Relaxed surfaces of Pd2KPb (P63/mmc)

Miller indices refer to the conventional cell with roughly a = 4.7 Å, c = 11.2 Å. A slab's termination, or an adsorbate's site, needn't be the most stable one. Unless it was free, the lattice is the bulk crystal's, which may come from another functional.

A (0001) slab (4 K, 4 Pb and 8 Pd atoms), relaxed in r2SCAN:
16
Lattice="4.6863 0 0 0 8.117 0 0 0 27.3059" pbc="T T F"
K 2.343 1.165 8.143
Pd 0 2.682 10.298
Pd 2.343 6.82 10.444
Pb 2.343 4.086 10.541
Pb 0 0.017 10.875
Pd 0 5.404 10.946
Pd 2.343 1.414 11.192
K 0 2.765 13.61
K 2.343 6.824 13.696
Pd 0 5.472 16.114
Pd 2.343 1.346 16.36
Pb 2.343 4.076 16.431
Pb 0 0.027 16.765
Pd 0 2.761 16.862
Pd 2.343 6.741 17.008
K 0 5.223 19.163

A (0001) slab (2 K, 2 Pb and 4 Pd atoms), relaxed in r2SCAN with the first 4 atoms held:
8
Lattice="4.6863 0 0 -2.3432 4.0585 0 0 0 24.7191" pbc="T T F"
Pd 0 2.706 10.367
Pb 0 0 10.716
Pd 2.343 1.353 11.066
K 0 2.706 13.653
K 2.343 1.353 8.012
Pd 2.343 1.353 16.264
Pb 0 0 16.76
Pd 0 2.706 16.785
